Relaxed point defects in Ag3Cu3P2S8 (P1)

Each is one defect in a periodic cell, named by the atoms that it adds and removes. Nearby atoms may have rearranged, and its site needn't be the most stable one. Unless it was free, the lattice is the bulk crystal's, which may come from another functional.

One interstitial Ni atom (Ag12Cu12NiP8S32, charge -3, atomic moments summing to 0.8 μB), loosely relaxed in r2SCAN:
65
Lattice="6.2548 -6.305 7.7088 -6.1573 6.4214 7.7005 -6.2678 -6.3091 7.7062" pbc="T T T"
S -0.925 -1.243 2.155
P -0.157 -0.258 3.821
S -0.939 -1.126 5.504
Ag 0.101 -3.557 5.631
Cu -3.226 -1.028 5.825
S -3.716 -3.28 5.867
S -3.749 3.09 5.877
S 2.486 -3.056 6.17
Ag 0.008 -0.035 7.607
P -3.134 2.214 7.633
S -3.761 -6.151 7.707
S 2.532 -6.164 7.689
S -3.7 0.193 7.717
Ag -6.223 -6.325 7.802
P -3.193 -4.077 7.75
S -1.087 -4.089 7.761
P 3.092 -4.145 7.79
Ag -6.2 -0.031 7.844
S -3.971 3.316 9.157
S 2.228 -3.248 9.45
Cu 3.042 -7.397 9.583
Cu -3.117 -7.242 9.61
Cu -0.04 -3.278 9.572
Cu -6.192 3.077 9.559
Cu -3.032 -0.739 9.705
S -0.854 -7.506 9.806
Cu -6.343 -3.19 9.765
S -7.416 -1.16 9.772
S -0.768 -1.131 9.846
S -4.162 -2.76 9.98
S -0.684 -4.579 11.343
S -6.789 1.733 11.285
Ag -3.214 -4.684 11.367
P -6.426 -0.333 11.427
Ag -2.882 2.934 11.436
S -4.332 -6.919 11.54
S 1.967 -6.784 11.54
P -0.099 -6.529 11.479
S -6.922 -4.604 11.493
Ag 3.091 -4.511 11.464
P -0.016 -0.101 11.496
Ni -4.561 -1.342 11.622
S -3.47 0.52 11.564
S -3.785 -2.778 13.104
S -0.899 -7.293 13.212
S -7.432 -0.845 13.19
S -0.678 -0.914 13.261
Ag 0.002 -3.371 13.4
Cu -2.936 -0.662 13.407
Cu -3.148 -7.045 13.482
Ag -6.175 -3.014 13.504
Cu -9.647 -0.915 13.513
Ag 0.068 -9.669 13.565
Ag -6.114 0.053 15.165
S -3.793 -6.08 15.412
P -3.179 -4.031 15.359
S -7.34 -4.028 15.47
S -1.084 -4.046 15.511
S -1.123 -10.377 15.629
S -3.904 -3.144 17.14
Cu -3.37 -7.331 17.249
Cu -6.17 -3.206 17.242
S -6.718 -4.416 19.105
Ag -3.023 -4.397 19.149
S -4.23 -6.674 19.21

One interstitial Ni atom (Ag12Cu12NiP8S32, charge -1, atomic moments summing to 0.8 μB), loosely relaxed in r2SCAN:
65
Lattice="6.2548 -6.305 7.7088 -6.1573 6.4214 7.7005 -6.2678 -6.3091 7.7062" pbc="T T T"
S -0.909 -1.214 2.186
P -0.12 -0.199 3.827
S -0.91 -1.008 5.535
Ag 0.146 -3.363 5.687
S -3.721 -3.22 5.942
Cu -3.206 -0.965 5.877
S -3.746 3.071 5.885
S 2.579 -3.136 6.027
S -3.743 -6.221 7.648
P -3.097 2.235 7.647
S 2.556 -6.139 7.736
P -3.136 -4.201 7.693
S -1.062 -4.076 7.743
P 3.125 -4.136 7.74
Ag -0.04 0.116 7.682
Ag -6.154 -0.027 7.848
S -3.644 0.228 7.79
Ag -6.202 -6.292 7.871
S -3.952 3.304 9.217
S 2.236 -3.199 9.369
Cu -3.158 -7.274 9.593
Cu -0.02 -3.329 9.59
Cu -6.336 -3.028 9.643
Cu -6.186 3.117 9.579
Cu 3.07 -7.311 9.664
S -4.075 -2.878 9.681
S -7.479 -1.077 9.828
S -0.68 -1.147 9.847
Cu -2.878 -0.872 9.788
S -0.891 -7.534 9.876
Ni -5.028 -1.301 10.865
Ag -3.088 2.326 11.32
S -6.95 -4.555 11.394
S -0.726 -4.573 11.352
Ag -3.285 -4.473 11.438
Ag 3.062 -4.517 11.391
S -6.884 1.881 11.37
S -4.301 -6.786 11.536
P -0.122 -6.522 11.522
P -6.589 -0.136 11.49
P 0.013 -0.113 11.527
S 1.951 -6.781 11.592
S -3.644 -0.018 11.753
Ag -6.057 -3.021 13.17
S -0.895 -7.267 13.269
S -0.622 -0.913 13.298
S -7.307 -0.819 13.29
Ag 0.045 -3.378 13.371
Ag 0.071 -9.648 13.468
Cu -3.154 -7.153 13.481
Cu -9.539 -0.995 13.454
Cu -2.873 -0.905 13.607
S -3.629 -3.065 13.685
S -3.805 -6.01 15.341
P -3.112 -4.047 15.415
S -7.321 -3.871 15.384
Ag -6.102 0.069 15.438
S -1.062 -4.022 15.521
S -1.091 -10.342 15.574
S -3.941 -3.068 17.046
Cu -3.448 -7.297 17.183
Cu -6.206 -3.24 17.255
S -6.819 -4.459 19.092
Ag -3.148 -4.294 19.144
S -4.189 -6.618 19.213

One interstitial Ni atom (Ag12Cu12NiP8S32, charge +1, atomic moments summing to 0.9 μB), relaxed in r2SCAN:
65
Lattice="6.2548 -6.305 7.7088 -6.1573 6.4214 7.7005 -6.2678 -6.3091 7.7062" pbc="T T T"
S -0.886 -1.196 2.137
P -0.061 -0.203 3.77
S -0.812 -1.066 5.483
Cu -3.055 -0.894 5.838
Ag 0.05 -3.528 5.898
S -3.617 -3.146 6.003
S 2.51 -3.11 5.979
S -3.686 3.209 5.957
S -3.913 -6.064 7.624
Ag 0.07 -0.01 7.609
S 2.524 -6.052 7.75
P 3.129 -4.049 7.705
S -3.751 0.237 7.682
P -3.123 2.223 7.693
P -3.229 -4.119 7.763
S -1.146 -4.142 8.053
S -3.967 3.175 9.333
S -1.093 -7.573 9.378
Cu -3.294 -7.357 9.437
S -4.012 -3.125 9.402
S 2.323 -3.066 9.353
Cu 3.085 -7.3 9.631
Cu -6.265 -3.219 9.63
Cu -3.157 -0.954 9.588
Cu -6.216 3.105 9.601
Cu 0.066 -3.089 9.715
S -7.123 -1.096 9.803
S -0.865 -1.013 9.795
Ni -0.786 -5.555 9.896
S -4.244 -6.734 11.447
S -6.88 -4.543 11.393
Ag 3.139 -4.327 11.431
P -6.338 -0.095 11.44
P -0.075 -0.001 11.433
S -6.879 1.878 11.417
Ag -3.064 -4.455 11.457
S -4.264 -0.317 11.499
Ag -3.127 1.983 11.481
S 2.107 -6.648 11.624
P 0.106 -6.179 11.674
S -0.509 -4.17 11.682
S -0.892 -7.254 13.095
S -7.182 -0.965 13.109
S -0.985 -0.707 13.134
Ag 0.17 -9.607 13.398
Cu -3.167 -7.146 13.432
Ag -6.129 -3.293 13.424
Cu -9.437 -0.806 13.455
Cu -3.271 -0.779 13.51
S -3.672 -3.067 13.656
Ag 0.165 -2.733 13.897
Ag -6.078 -0.006 15.097
Ag 0.014 -6.378 15.329
S -3.728 -6.018 15.366
P -3.121 -4.023 15.396
Ag -0.044 0.093 15.401
S -1.094 -10.252 15.49
S -7.346 -4.065 15.468
S -1.072 -4.059 15.541
S -3.947 -3.026 17.032
Cu -6.231 -3.113 17.22
Cu -3.152 -7.192 17.267
S -6.849 -4.323 19.03
Ag -3.147 -4.376 19.08
S -4.278 -6.636 19.205

One interstitial Zn atom (Ag12Cu12P8S32Zn, charge +2), loosely relaxed in r2SCAN:
65
Lattice="6.2548 -6.305 7.7088 -6.1573 6.4214 7.7005 -6.2678 -6.3091 7.7062" pbc="T T T"
S -0.879 -1.127 2.156
P -0.112 -0.082 3.805
S -0.956 -0.864 5.509
Ag -0.008 -3.218 5.768
Cu -3.248 -0.736 5.846
S 2.466 -3.091 5.958
S -3.75 -3.046 6.056
S -3.816 3.501 6.302
Ag 6.167 -6.248 7.725
S -3.836 -6.006 7.749
S 2.453 -6.027 7.731
P 3.072 -4.02 7.682
P -3.178 -4.022 7.784
S -3.731 0.349 7.82
S -1.134 -4.001 7.859
P -3.133 2.358 7.947
S 2.243 -3.025 9.309
S -3.988 -3.061 9.429
Cu -3.259 -7.25 9.628
Cu 3.102 -7.288 9.557
Cu -0.015 -3.199 9.643
Cu -6.25 -3.125 9.615
Cu -6.185 3.169 9.645
S -3.915 3.275 9.612
Cu -3.127 -0.925 9.653
S -0.965 -7.475 9.782
S -7.093 -1.018 9.815
S -0.843 -1.085 9.857
Ag 3.191 -4.77 10.837
P -0.216 -6.51 11.425
S -0.637 -4.487 11.43
S -6.949 -4.426 11.371
S -6.903 1.928 11.419
S 1.897 -6.857 11.514
Ag -3.171 -4.309 11.535
S -4.272 -0.325 11.549
P -0.025 -0.073 11.459
P -6.339 -0.036 11.485
S -4.31 -6.594 11.557
Ag -3.094 1.91 11.623
Ag 1.337 -4.687 12.999
S -0.999 -7.297 13.154
S -7.166 -0.846 13.19
S -0.958 -0.823 13.222
Ag 0.076 -9.624 13.442
Ag -6.233 -3.205 13.418
Cu -9.359 -0.391 13.433
Cu -3.255 -7.147 13.509
Cu -3.273 -0.778 13.551
S -3.741 -3.034 13.709
Zn 0.144 -2.505 14.231
Ag 0.06 -6.303 15.234
Ag -6.233 -6.232 15.39
S -3.716 -5.979 15.426
P -3.154 -3.985 15.422
Ag -6.193 0.12 15.353
S -1.151 -10.236 15.525
S -1.02 -3.971 15.52
S -7.367 -3.912 15.554
S -3.903 -3.037 17.098
Cu -3.103 -7.206 17.291
Cu -6.169 -3.142 17.32
S -6.846 -4.427 19.099
S -4.241 -6.698 19.225
Ag -3.185 -4.351 19.316

One interstitial Zn atom (Ag12Cu12P8S32Zn), loosely relaxed in r2SCAN:
65
Lattice="6.2548 -6.305 7.7088 -6.1573 6.4214 7.7005 -6.2678 -6.3091 7.7062" pbc="T T T"
S -0.869 -1.182 2.164
P -0.034 -0.19 3.794
S -0.777 -1.063 5.499
Ag 0.114 -3.509 5.735
S -3.744 -3.074 5.945
Cu -3.013 -0.885 5.88
S 2.546 -3.133 5.991
S -3.677 3.232 5.991
S -3.951 -5.995 7.589
P 3.147 -4.068 7.725
P -3.293 -4.046 7.671
Ag 0.105 -0.166 7.7
S -3.748 0.233 7.717
P -3.107 2.205 7.704
S 2.582 -6.073 7.797
S -1.204 -3.935 7.888
Ag -6.205 0.197 7.852
S -3.974 3.192 9.327
Cu -3.29 -7.312 9.445
S -4.018 -3.11 9.376
S 2.314 -3.074 9.357
Zn -1.253 -5.628 9.606
Cu -6.258 -3.225 9.649
Cu -3.16 -0.952 9.615
Cu -6.209 3.105 9.619
Cu 3.084 -7.351 9.776
Cu 0.081 -3.177 9.763
S -7.143 -1.108 9.792
S -0.876 -1.094 9.856
S -6.846 -4.53 11.431
P -6.372 -0.109 11.418
S -6.937 1.862 11.361
Ag -3.16 1.968 11.439
S -4.206 -6.747 11.474
S -0.547 -4.507 11.529
Ag -3.091 -4.44 11.504
Ag 3.156 -4.273 11.479
S -4.287 -0.323 11.513
P -0.094 -0.015 11.454
P 0.056 -6.684 11.676
S 2.17 -6.583 11.713
S -7.21 -0.911 13.097
S -0.956 -0.778 13.152
Ag 0.022 -9.588 13.35
Cu -3.094 -7.166 13.455
S -0.806 -7.198 13.497
Ag -6.209 -3.202 13.508
Ag 0.13 -3.015 13.52
Cu -9.465 -0.784 13.464
Cu -3.258 -0.787 13.524
S -3.735 -3.061 13.653
Ag -5.934 0.244 14.911
S -3.713 -5.996 15.371
P -3.146 -3.99 15.405
Ag -0.071 0.063 15.4
S -1.085 -10.281 15.526
S -7.343 -4.24 15.456
S -1.109 -3.854 15.502
S -7.326 -1.247 16.488
S -4.002 -3.006 17.035
Cu -6.268 -3.12 17.166
Cu -3.182 -7.198 17.269
S -6.889 -4.344 18.995
Ag -3.211 -4.318 19.104
S -4.289 -6.614 19.21

One interstitial Zn atom (Ag12Cu12P8S32Zn, charge -2), loosely relaxed in r2SCAN:
65
Lattice="6.2548 -6.305 7.7088 -6.1573 6.4214 7.7005 -6.2678 -6.3091 7.7062" pbc="T T T"
S -0.975 -1.084 2.109
P -0.142 -0.128 3.759
S -0.942 -0.892 5.491
Ag 0.072 -3.277 5.665
Cu -3.233 -0.883 5.803
S -3.663 -3.134 5.932
S 2.519 -3.029 5.876
S -3.56 3.249 5.973
S -3.841 -6.004 7.647
P 3.095 -4.093 7.62
Ag -0.097 -6.265 7.676
P -3.146 -4.017 7.678
Ag -6.148 0.035 7.677
S -3.659 0.319 7.724
P -3.079 2.323 7.727
S -1.089 -3.992 7.785
S 2.302 -2.877 9.195
S -3.968 -3.051 9.314
S -3.977 3.336 9.3
Cu -3.232 -7.145 9.522
Cu 0.087 -3.088 9.498
Cu -6.285 3.22 9.529
Cu -6.225 -3.211 9.588
Cu -3.136 -0.897 9.617
S -7.05 -1.082 9.814
S -0.875 -1.044 9.821
S -0.976 -7.353 9.927
Cu 3.026 -7.28 9.935
Ag -3.123 -4.68 11.028
Ag 3.146 -4.127 11.152
S -0.646 -4.342 11.285
S -6.86 1.875 11.335
S -6.881 -4.442 11.386
Ag -3.364 2.095 11.44
S -4.367 -6.827 11.474
P -0.099 -6.29 11.498
S -4.21 -0.306 11.539
P -6.28 -0.093 11.465
P -0.159 -0.148 11.549
S 1.986 -6.257 11.698
S -7.118 -0.93 13.136
S -0.88 -7.13 13.194
S -3.585 -3.446 13.166
Ag 0.142 -9.498 13.322
S -0.908 -0.973 13.272
Cu -3.144 -7.172 13.388
Ag 0.251 -3.273 13.365
Cu -3.166 -1.156 13.394
Cu -9.375 -0.699 13.468
Ag -6.048 -3.319 13.552
P -3.078 -4.115 15.07
Ag -6.157 -6.136 15.311
S -3.655 -6.111 15.306
Ag -0.16 -12.391 15.371
S -1.082 -10.044 15.423
S -1.031 -3.993 15.389
S -3.932 -0.592 15.452
S -7.282 -3.862 15.664
Zn -4.351 -2.613 16.181
Cu -3.075 -7.098 17.288
Cu -6.369 -3.147 17.625
S -4.248 -2.887 18.363
Ag -3.043 -4.871 18.986
S -4.355 -6.905 19.261
S -7.093 -4.541 19.27

One interstitial Zn atom (Ag12Cu12P8S32Zn, charge -1, atomic moments summing to 0.7 μB), loosely relaxed in r2SCAN:
65
Lattice="6.2548 -6.305 7.7088 -6.1573 6.4214 7.7005 -6.2678 -6.3091 7.7062" pbc="T T T"
S -0.872 -1.182 2.125
P -0.111 -0.212 3.794
S -0.896 -1.025 5.504
Ag 0.086 -3.441 5.701
Cu -3.135 -0.848 5.855
S -3.678 3.128 5.929
S -3.735 -3.149 5.979
S 2.514 -3.146 6.017
S -3.754 -6.117 7.721
P -3.146 -4.104 7.686
S -3.729 0.264 7.729
P -3.096 2.254 7.702
Ag -6.225 -6.195 7.839
S 2.443 -6.062 7.772
P 3.066 -4.074 7.766
S -1.104 -4.015 7.833
S -4.027 -3.039 9.237
S 2.228 -3.148 9.435
S -3.915 3.224 9.353
Cu -3.107 -7.343 9.606
Cu 3.122 -7.28 9.59
Cu -6.272 -3.171 9.649
Cu -0.02 -3.05 9.586
Cu -2.935 -0.784 9.59
Cu -6.162 3.126 9.636
S -0.655 -0.828 9.705
S -0.847 -7.524 9.825
S -7.202 -1.089 9.804
Ag -3.28 -4.85 10.909
P 0.049 -6.375 11.412
Ag 3.048 -4.741 11.37
S -6.911 -4.539 11.385
S -1.106 -3.859 11.407
S -7.017 1.932 11.365
P -6.468 -0.046 11.464
P 0.044 0.025 11.471
Ag -3.111 1.885 11.456
S 2.079 -7.077 11.572
S -4.322 -6.9 11.57
S -3.978 -0.474 11.58
Zn -2.407 -2.163 11.766
S -0.876 -7.212 13.146
S -7.235 -0.871 13.197
S -0.665 -0.793 13.246
Ag -6.166 -3.184 13.34
Ag 0.185 -3.481 13.438
Ag 0.047 -9.522 13.495
Cu -3.112 -7.189 13.507
Cu -9.491 -0.909 13.516
Cu -2.915 -0.541 13.607
S -3.743 -2.988 13.81
Ag -6.139 -6.046 15.104
Ag -0.004 -6.291 15.342
S -3.689 -6.036 15.393
P -3.088 -4.032 15.442
Ag -6.236 0.041 15.387
S -7.333 -3.878 15.498
S -1.048 -3.933 15.535
S -1.16 -10.281 15.557
S -3.909 -3.066 17.074
Cu -3.208 -7.301 17.284
Cu -6.157 -3.187 17.318
S -6.827 -4.336 19.137
S -4.173 -6.59 19.235
Ag -3.254 -4.232 19.199

One interstitial Zn atom (Ag12Cu12P8S32Zn, charge +1, atomic moments summing to 0.7 μB), relaxed in r2SCAN:
65
Lattice="6.2548 -6.305 7.7088 -6.1573 6.4214 7.7005 -6.2678 -6.3091 7.7062" pbc="T T T"
S -0.897 -1.186 2.166
P -0.113 -0.168 3.799
S -0.921 -0.932 5.52
Ag 0.059 -3.299 5.687
Cu -3.199 -0.875 5.832
S -3.732 -3.149 5.875
S 2.512 -3.124 5.987
S -3.668 3.18 5.955
P -3.162 -4.081 7.609
Ag -0.045 -6.298 7.703
S -3.76 -6.091 7.672
P 3.094 -4.067 7.72
Ag -6.191 0.098 7.713
P -3.085 2.263 7.714
S 2.456 -6.052 7.783
S -1.124 -3.981 7.784
S -3.689 0.267 7.756
Ag -6.234 -6.266 7.85
S -4.045 -3.064 9.203
S -3.908 3.272 9.337
S 2.299 -3.07 9.361
Cu -3.163 -7.283 9.587
Cu 3.087 -7.291 9.644
Cu -6.28 -3.201 9.574
Cu 0.045 -3.171 9.579
Cu -6.149 3.145 9.6
Cu -3.059 -0.994 9.708
S -7.093 -1.088 9.844
S -0.773 -1.032 9.793
S -0.879 -7.477 9.854
Ag -3.204 -4.725 10.898
S -6.901 -4.505 11.341
S -0.713 -4.465 11.326
Ag 3.08 -4.421 11.406
S -6.876 1.883 11.362
P -0.072 -6.489 11.501
P -6.343 -0.079 11.499
P -0.014 -0.029 11.467
Ag -3.147 2.008 11.46
S -4.307 -6.81 11.566
S 2.002 -6.712 11.567
S -4.241 -0.289 11.553
Zn -2.237 -2.442 11.874
S -0.91 -7.199 13.234
S -7.127 -0.883 13.213
S -0.848 -0.826 13.221
Ag 0.049 -9.551 13.412
Ag -6.194 -3.271 13.357
Ag 0.15 -3.304 13.376
Cu -3.179 -7.168 13.539
Cu -9.402 -0.866 13.494
Cu -3.18 -0.694 13.568
S -3.755 -3.039 13.755
Ag -6.168 -6.148 15.287
S -3.692 -6.003 15.433
S -1.128 -10.315 15.485
P -3.09 -4.006 15.464
S -7.313 -3.901 15.514
S -1.047 -3.895 15.5
S -3.904 -3.037 17.109
Cu -3.115 -7.217 17.313
Cu -6.156 -3.151 17.321
S -6.873 -4.398 19.085
Ag -3.137 -4.367 19.137
S -4.231 -6.654 19.246

One interstitial Co atom (Ag12CoCu12P8S32, charge +3, atomic moments summing to 2 μB), loosely relaxed in r2SCAN:
65
Lattice="6.2548 -6.305 7.7088 -6.1573 6.4214 7.7005 -6.2678 -6.3091 7.7062" pbc="T T T"
S -0.865 -1.216 2.1
P -0.117 -0.233 3.775
S -0.907 -1.011 5.492
Ag 0.085 -3.386 5.682
Cu -3.163 -0.866 5.75
S -3.762 -3.112 5.947
S -3.602 3.232 5.937
S 2.521 -3.14 5.989
Ag -0.005 -6.225 7.683
S -3.791 -6.068 7.69
S 2.488 -6.103 7.713
P -3.164 -4.067 7.672
P 3.071 -4.094 7.727
Ag 0.019 0.037 7.65
S -3.632 0.28 7.67
P -3.034 2.29 7.682
Ag -6.288 -6.155 7.766
S -1.125 -3.955 7.816
Ag -6.005 0.046 8.183
S -3.991 -3.041 9.288
S -3.857 3.275 9.315
S 2.241 -3.139 9.384
Cu -3.182 -7.26 9.574
Cu 3.12 -7.281 9.582
Cu -0.018 -3.148 9.621
Cu -3.134 -0.879 9.618
Cu -6.097 3.095 9.584
Cu -6.209 -3.286 9.67
S -0.898 -7.449 9.831
S -0.856 -1.053 9.864
S -7.152 -1.198 9.982
Ag -3.21 -4.686 10.981
P -0.056 -6.479 11.429
S -6.92 -4.561 11.379
S -0.674 -4.458 11.416
S -6.865 1.84 11.353
Ag -3.2 1.927 11.431
S 1.988 -6.709 11.507
Ag 3.086 -4.409 11.458
P -0.064 -0.055 11.499
S -4.313 -6.826 11.561
S -4.239 -0.378 11.568
P -6.317 -0.131 11.563
S -0.896 -7.072 13.243
S -0.878 -0.788 13.247
Ag -6.035 -3.305 13.328
S -7.082 -0.922 13.288
Co -1.781 -4.908 13.404
Ag 0.108 -9.923 13.471
Ag 0.229 -2.981 13.549
Cu -3.134 -0.852 13.508
Cu -9.358 -0.793 13.488
Cu -3.175 -7.186 13.592
S -3.57 -3.223 13.717
S -1.163 -10.177 15.55
S -3.748 -6.082 15.524
S -1.083 -4.064 15.526
S -7.258 -3.927 15.473
P -3.18 -4.07 15.574
S -3.949 -3.02 17.147
Cu -6.207 -3.159 17.315
Cu -3.167 -7.315 17.381
S -6.929 -4.396 19.072
Ag -3.114 -4.369 19.222
S -4.259 -6.616 19.262

One interstitial Co atom (Ag12CoCu12P8S32, charge +1, atomic moments summing to 1.9 μB), loosely relaxed in r2SCAN:
65
Lattice="6.2548 -6.305 7.7088 -6.1573 6.4214 7.7005 -6.2678 -6.3091 7.7062" pbc="T T T"
S -0.892 -1.187 2.143
P -0.068 -0.195 3.775
S -0.824 -1.058 5.489
Cu -3.07 -0.883 5.847
Ag 0.031 -3.527 5.913
S -3.675 3.21 5.947
S -3.628 -3.139 5.993
S 2.494 -3.113 5.977
S -3.919 -6.073 7.634
Ag 0.083 -0.046 7.629
S 2.539 -6.051 7.749
P 3.13 -4.044 7.698
S -3.753 0.255 7.697
P -3.105 2.232 7.683
P -3.262 -4.117 7.751
S -1.182 -4.171 8.06
S 2.323 -3.063 9.35
S -3.934 3.219 9.325
S -1.002 -7.632 9.353
S -4.025 -3.119 9.394
Cu -3.193 -7.336 9.457
Cu 3.074 -7.284 9.649
Cu -6.273 -3.22 9.635
Cu -3.16 -0.951 9.592
Cu -6.188 3.134 9.608
Cu 0.073 -3.097 9.681
S -7.121 -1.089 9.801
S -0.871 -1.023 9.808
Co -0.878 -5.607 9.892
S -6.889 -4.537 11.404
Ag 3.128 -4.357 11.413
P -6.338 -0.082 11.433
P -0.074 -0.007 11.442
S -6.869 1.896 11.408
S -4.252 -6.725 11.452
Ag -3.077 -4.44 11.476
S -4.263 -0.309 11.5
Ag -3.139 1.989 11.474
S 2.071 -6.66 11.63
P 0.065 -6.201 11.707
S -0.511 -4.178 11.65
S -7.19 -0.941 13.096
S -0.977 -0.719 13.142
S -0.912 -7.244 13.157
Ag 0.159 -9.604 13.382
Cu -3.187 -7.149 13.434
Ag -6.117 -3.243 13.413
Cu -9.45 -0.813 13.458
Cu -3.27 -0.784 13.51
S -3.66 -3.066 13.652
Ag 0.174 -2.753 13.872
Ag -6.043 -0.001 15.068
Ag 0.022 -6.355 15.361
S -3.718 -6.012 15.376
S -7.332 -4.092 15.428
P -3.107 -4.021 15.397
Ag -0.049 0.104 15.412
S -1.096 -10.237 15.485
S -1.062 -4.038 15.547
S -3.937 -3.021 17.027
Cu -6.194 -3.215 17.194
Cu -3.15 -7.191 17.278
S -6.866 -4.341 19.031
Ag -3.136 -4.37 19.065
S -4.275 -6.624 19.207

One interstitial Co atom (Ag12CoCu12P8S32, charge -1), loosely relaxed in r2SCAN:
65
Lattice="6.2548 -6.305 7.7088 -6.1573 6.4214 7.7005 -6.2678 -6.3091 7.7062" pbc="T T T"
S -0.902 -1.087 2.195
P -0.095 -0.106 3.833
S -0.905 -0.871 5.558
Ag 0.066 -3.236 5.74
S -3.63 -3.189 5.87
S 2.527 -2.98 5.928
Cu -3.2 -0.926 5.85
S -3.604 3.218 5.942
P -3.118 -4.094 7.635
P 3.039 -4.053 7.641
S -3.83 -6.063 7.656
Ag -6.161 0.066 7.698
S -3.668 0.304 7.738
P -3.081 2.311 7.706
S -1.06 -4.16 7.783
S -3.962 -3.067 9.243
S 2.306 -2.908 9.255
S -3.931 3.316 9.321
Cu 0.066 -3.118 9.463
Cu -3.234 -7.196 9.551
Cu -6.234 -3.215 9.6
Cu -3.112 -0.932 9.622
Cu -6.207 3.247 9.555
S -7.047 -1.072 9.832
S -0.844 -1.051 9.816
S -0.97 -7.393 9.946
Cu 3.068 -7.31 9.947
Ag -3.089 -4.667 10.973
Ag 3.167 -4.23 11.199
S -0.612 -4.385 11.305
S -6.841 -4.424 11.445
S -6.789 1.91 11.357
S -4.314 -6.789 11.536
P -0.096 -6.343 11.524
S -4.185 -0.269 11.525
P -6.264 -0.065 11.477
P -0.088 -0.113 11.517
Ag -3.237 2.106 11.492
S 1.994 -6.398 11.713
S -0.886 -7.163 13.231
S -3.504 -3.398 13.173
S -7.105 -0.863 13.169
S -0.868 -0.93 13.216
Ag 0.149 -9.53 13.433
Ag 0.205 -3.254 13.383
Cu -3.198 -1.125 13.398
Cu -3.159 -7.082 13.499
Cu -9.376 -0.806 13.502
Ag -5.94 -3.149 13.559
P -3.041 -3.96 15.12
Ag -0.123 -12.498 15.386
Ag -6.165 -6.114 15.408
S -3.67 -5.966 15.387
S -1.14 -10.193 15.482
S -1.009 -3.949 15.461
S -3.549 -0.389 15.483
Ag -6.018 -0.123 15.474
S -7.296 -3.833 15.573
Co -4.243 -2.432 15.77
Cu -3.084 -7.073 17.295
Cu -6.314 -3.158 17.491
S -4.134 -2.941 17.771
Ag -2.995 -4.687 19.047
S -6.961 -4.474 19.214
S -4.285 -6.789 19.254

One interstitial Co atom (Ag12CoCu12P8S32, charge -3, atomic moments summing to 1.8 μB), loosely relaxed in r2SCAN:
65
Lattice="6.2548 -6.305 7.7088 -6.1573 6.4214 7.7005 -6.2678 -6.3091 7.7062" pbc="T T T"
S -0.931 -1.198 2.162
P -0.202 -0.165 3.792
S -0.954 -0.805 5.583
Ag 0.071 -3.129 5.805
Cu -3.22 -0.842 5.839
S -3.775 -3.121 6.011
S 2.517 -2.911 6.036
S -3.797 3.244 6.073
S -3.817 -6.087 7.741
P -3.181 -4.089 7.715
P 3.045 -4.109 7.697
S -3.873 0.276 7.704
S -1.114 -4.116 7.797
P -2.999 2.241 7.778
S -3.971 -3.102 9.346
S 2.305 -2.992 9.35
S -3.995 3.282 9.36
Cu 0.059 -3.139 9.49
Cu -3.217 -0.923 9.539
Cu -3.193 -7.326 9.643
Cu -6.226 -3.125 9.587
Cu -6.218 3.138 9.605
Cu 3.057 -7.531 9.816
S -7.071 -0.998 9.842
S -0.891 -7.541 9.946
S -0.935 -1.109 9.872
Ag -3.071 -4.844 11.012
S -7.159 -4.585 11.143
S -0.599 -4.478 11.295
S -4.223 -0.041 11.414
P -0.089 -6.441 11.514
Ag 2.841 -4.173 11.548
P -0.116 -0.097 11.52
P -6.294 0.044 11.479
S -6.87 1.987 11.453
S -4.405 -6.825 11.585
S 1.992 -6.616 11.583
Ag -3.195 2.309 11.567
Ag -9.314 1.541 11.996
Ag -6.057 -3.095 12.646
S -3.562 -3.149 12.775
S -7.136 -0.835 13.14
S -0.927 -7.158 13.246
Cu -3.153 -0.943 13.22
Ag -0.011 -9.573 13.311
S -0.901 -0.775 13.272
Ag -0.032 -3.22 13.411
Cu -3.215 -6.984 13.579
Cu -9.423 -0.837 13.552
Co -4.425 -2.699 14.689
S -6.374 -3.568 15.209
Ag -0.075 -6.059 15.413
S -3.772 -0.716 15.382
Ag -6.117 0.017 15.419
Ag -0.109 -12.453 15.527
S -1.121 -10.137 15.468
S -3.706 -6.017 15.555
S -1.199 -3.82 15.554
Ag -6.281 -5.98 15.752
P -3.26 -3.967 15.823
Cu -3.094 -7.201 17.366
Cu -5.977 -3.146 17.379
S -3.736 -3.35 17.753
S -6.923 -4.446 19.014
S -4.345 -6.855 19.276

One interstitial Co atom (Ag12CoCu12P8S32, charge -2, atomic moments summing to 2.7 μB), loosely relaxed in r2SCAN:
65
Lattice="6.2548 -6.305 7.7088 -6.1573 6.4214 7.7005 -6.2678 -6.3091 7.7062" pbc="T T T"
S -0.926 -1.048 2.135
P -0.094 -0.09 3.786
S -0.891 -0.863 5.52
Ag 0.117 -3.211 5.778
Cu -3.182 -0.913 5.816
S -3.61 -3.172 5.882
S 2.58 -2.995 5.9
S -3.605 3.229 5.966
P 3.148 -4.053 7.626
S -3.852 -6.021 7.66
P -3.112 -4.046 7.655
Ag -6.12 0.087 7.679
S -3.633 0.293 7.733
P -3.06 2.305 7.713
S -1.057 -4.147 7.783
S 2.357 -2.874 9.217
S -3.95 -3.045 9.269
S -3.938 3.309 9.313
Cu 0.118 -3.08 9.409
Cu -3.22 -7.21 9.514
Cu -6.253 3.265 9.509
Cu -6.219 -3.185 9.645
Cu -3.124 -0.892 9.656
S -0.864 -1.063 9.839
S -7.037 -1.034 9.818
Cu 3.062 -7.29 9.939
S -0.964 -7.43 9.978
Ag -3.041 -4.731 10.882
S -0.561 -4.37 11.247
Ag 3.201 -4.162 11.187
S -6.771 1.941 11.372
S -4.328 -6.823 11.497
P -0.063 -6.323 11.505
S -6.815 -4.401 11.463
P -6.274 -0.041 11.468
Ag -9.223 1.484 11.479
Ag -3.256 2.058 11.476
S -4.213 -0.307 11.575
P -0.132 -0.128 11.554
S 2.023 -6.329 11.704
S -3.451 -3.544 13.086
S -7.163 -0.894 13.118
S -0.849 -7.128 13.216
S -0.947 -0.921 13.244
Ag 0.183 -9.507 13.32
Cu -3.122 -7.116 13.433
Ag 0.174 -3.242 13.379
Cu -3.413 -1.335 13.538
Cu -9.427 -0.763 13.498
Ag -5.857 -3.067 13.608
P -3.099 -4.026 15.093
Ag -0.181 -12.399 15.342
S -3.648 -6.061 15.341
Ag -6.141 -6.146 15.414
S -1.023 -3.991 15.431
Ag -6.265 -0.151 15.421
S -1.036 -10.019 15.45
S -3.827 -0.352 15.475
S -7.267 -3.845 15.578
Co -4.173 -2.42 16.013
Cu -3.07 -7.048 17.303
Cu -6.219 -3.206 17.477
S -4.097 -2.964 18.076
S -6.997 -4.493 19.201
S -4.343 -6.863 19.254
